Relaxed surfaces of KPd3Hg2 (P6/mmm)

Miller indices refer to the conventional cell with roughly a = 5.8 Å, c = 4.5 Å. A slab's termination, or an adsorbate's site, needn't be the most stable one. Unless it was free, the lattice is the bulk crystal's, which may come from another functional.

A (0001) slab (8 Hg, 4 K and 12 Pd atoms), relaxed in RPBE:
24
Lattice="5.9684 0 0 0 10.3376 0 0 0 24.5108" pbc="T T F"
Hg 2.984 1.637 7.771
Hg 2.984 8.7 7.771
K 2.984 5.169 8.245
Pd 2.984 0 10.046
Pd 1.474 2.638 10.013
Pd 4.495 2.638 10.013
Pd 1.474 7.7 10.013
Pd 4.495 7.7 10.013
Pd 0 5.169 10.08
K 0 0 11.978
Hg 2.984 1.739 12.242
Hg 2.984 8.599 12.242
Hg 0 3.43 12.269
Hg 0 6.908 12.269
K 2.984 5.169 12.533
Pd 2.984 0 14.431
Pd 1.511 2.531 14.498
Pd 4.458 2.531 14.498
Pd 0 5.169 14.465
Pd 1.511 7.807 14.498
Pd 4.458 7.807 14.498
K 0 0 16.266
Hg 0 3.532 16.739
Hg 0 6.806 16.739

A (0001) slab with H added as an adsorbate (1 H, 8 Hg, 4 K and 12 Pd atoms), relaxed in RPBE with the first 15 atoms held:
25
Lattice="5.9684 0 0 0 10.3376 0 0 0 24.5108" pbc="T T F"
Hg 2.984 1.637 6.521
Hg 2.984 8.7 6.521
K 2.984 5.169 6.995
Pd 2.984 0 8.796
Pd 1.474 2.638 8.763
Pd 4.495 2.638 8.763
Pd 0 5.169 8.83
Pd 1.474 7.7 8.763
Pd 4.495 7.7 8.763
K 0 0 10.728
Hg 2.984 1.739 10.992
Hg 0 3.43 11.019
Hg 0 6.908 11.019
Hg 2.984 8.599 10.992
K 2.984 5.169 11.283
Pd 2.984 0 13.211
Pd 0 5.142 13.219
Pd 1.513 7.8 13.241
Pd 4.455 7.8 13.241
Pd 1.507 2.555 13.28
Pd 4.462 2.555 13.28
H 2.984 1.656 13.966
K 0 0.008 15.011
Hg 0 3.551 15.548
Hg 0 6.811 15.481

A (0001) slab with H added as an adsorbate (1 H, 8 Hg, 4 K and 12 Pd atoms), relaxed in RPBE with the first 15 atoms held:
25
Lattice="5.9684 0 0 0 10.3376 0 0 0 24.5108" pbc="T T F"
Hg 2.984 1.637 6.521
Hg 2.984 8.7 6.521
K 2.984 5.169 6.995
Pd 2.984 0 8.796
Pd 1.474 2.638 8.763
Pd 4.495 2.638 8.763
Pd 0 5.169 8.83
Pd 1.474 7.7 8.763
Pd 4.495 7.7 8.763
K 0 0 10.728
Hg 2.984 1.739 10.992
Hg 0 3.43 11.019
Hg 0 6.908 11.019
Hg 2.984 8.599 10.992
K 2.984 5.169 11.283
Pd 2.978 0.035 13.164
Pd 1.558 2.729 13.279
Pd 4.403 2.739 13.276
Pd 4.422 7.637 13.286
Pd 1.543 7.65 13.284
Pd 0.01 5.167 13.402
H 5.962 3.372 13.947
Hg 2.986 5.181 14.382
K 5.96 0.185 14.907
Hg 0.002 7.01 15.67
